Relaxed surfaces of Cd3STe2 (Cmc21)

Miller indices refer to the conventional cell with roughly a = 13.4 Å, b = 7.7 Å, c = 7.3 Å. A slab's termination, or an adsorbate's site, needn't be the most stable one. Unless it was free, the lattice is the bulk crystal's, which may come from another functional.

A (100) slab (12 Cd, 4 S and 8 Te atoms), relaxed in r2SCAN:
24
Lattice="7.3087 0 0 0 7.7228 0 0 0 25.474" pbc="T T F"
Te 0.902 2.433 6.961
Te 4.556 5.29 6.961
Cd 3.483 2.899 7.852
Cd 7.137 4.824 7.852
Cd 7.194 1.133 9.24
Cd 3.54 6.59 9.24
S 4.598 1.23 9.393
S 0.943 6.493 9.393
Cd 3.829 2.439 11.528
Te 0.976 2.544 11.498
Te 4.631 5.179 11.498
Cd 0.174 5.283 11.528
Cd 0.174 1.422 13.946
Cd 3.829 6.301 13.946
Te 4.631 1.318 13.976
Te 0.976 6.405 13.976
S 0.943 2.632 16.081
S 4.598 5.091 16.081
Cd 3.54 2.728 16.234
Cd 7.194 4.995 16.234
Cd 7.137 0.963 17.622
Cd 3.483 6.76 17.622
Te 4.556 1.429 18.513
Te 0.902 6.294 18.513

A (110) slab (12 Cd, 4 S and 8 Te atoms), relaxed in r2SCAN with the first 8 atoms held:
24
Lattice="7.3087 0 0 0 7.7502 0 0 0 25.7071" pbc="T T F"
Cd 7.117 6.379 11.672
Cd 3.747 1.106 11.82
Te 0.912 1.237 11.821
S 4.554 6.431 11.762
Cd 3.747 5.26 13.886
Te 0.912 5.195 14
Te 4.567 2.555 14.115
Cd 0.093 2.49 14.229
Te 0.824 1.491 7.092
Te 4.511 6.261 7.205
Cd 3.418 0.951 7.82
Cd 7.088 6.853 8.019
Cd 0.159 2.768 9.51
Te 4.598 2.688 9.647
S 0.899 5.249 9.637
Cd 3.497 5.332 9.666
Te 4.576 6.533 16.28
S 0.887 1.323 16.372
Cd 0.139 6.59 16.387
Cd 3.471 1.39 16.488
Cd 6.879 2.927 17.845
Cd 3.397 4.638 17.97
S 4.528 2.512 18.483
Te 0.826 5.219 18.751

A (310) slab (18 Cd, 6 S and 12 Te atoms), relaxed in r2SCAN:
36
Lattice="7.3087 0 0 0 13.3921 0 0 0 23.8125" pbc="T T F"
Te 0.779 11.166 7.003
Te 0.825 6.68 7.106
S 0.897 2.325 7.338
Cd 3.327 11.196 7.906
Cd 3.339 6.529 8.123
Cd 3.179 2.438 8.16
Cd 0.252 0.145 8.413
Cd 7.241 4.378 8.458
Te 4.666 0.12 8.681
S 4.611 4.435 8.73
Cd 0.268 8.952 8.696
Te 4.655 8.914 8.8
Te 1.021 4.497 11.123
Cd 3.881 4.481 11.219
S 0.984 8.998 11.201
Te 1.009 13.314 11.18
Cd 3.549 9.102 11.433
Cd 3.847 13.225 11.414
Cd 0.193 6.879 12.398
Cd 7.203 11.002 12.379
Cd 0.226 2.231 12.593
Te 4.663 6.79 12.632
S 4.638 11.106 12.611
Te 4.675 2.215 12.69
Te 1.001 11.19 15.013
S 0.957 2.276 15.083
Te 1.012 6.591 15.132
Cd 3.922 11.152 15.116
Cd 3.587 2.334 15.355
Cd 3.907 6.567 15.4
Cd 6.993 0.183 15.689
Cd 6.833 4.274 15.653
Cd 6.981 8.908 15.907
S 4.552 4.386 16.475
Te 4.479 0.032 16.707
Te 4.433 8.938 16.81

A (010) slab (18 Cd, 6 S and 12 Te atoms), relaxed in r2SCAN:
36
Lattice="7.3087 0 0 0 13.4396 0 0 0 23.7452" pbc="T T F"
Te 4.48 4.542 7.094
Te 4.48 8.897 7.094
S 4.527 0 7.201
Cd 6.836 0 7.924
Cd 7 4.648 8.102
Cd 7 8.792 8.102
Cd 3.902 2.125 8.401
Cd 3.902 11.315 8.401
Te 1.015 2.234 8.653
Cd 3.606 6.72 8.683
Te 1.015 11.205 8.653
S 0.939 6.72 8.817
S 4.637 6.72 11.091
Te 4.659 2.208 11.172
Cd 7.215 6.72 11.206
Te 4.659 11.232 11.172
Cd 0.188 2.074 11.392
Cd 0.188 11.365 11.392
Cd 3.843 4.646 12.353
Cd 3.843 8.794 12.353
Cd 3.56 0 12.54
Te 1.005 4.512 12.573
Te 1.005 8.927 12.573
S 0.983 0 12.655
S 4.593 0 14.928
Cd 7.26 0 15.062
Te 4.669 4.485 15.092
Te 4.669 8.954 15.092
Cd 0.248 4.595 15.344
Cd 0.248 8.844 15.344
Cd 3.346 2.072 15.644
Cd 3.346 11.367 15.644
Cd 3.181 6.72 15.822
S 0.873 6.72 16.544
Te 0.826 2.177 16.651
Te 0.826 11.262 16.651
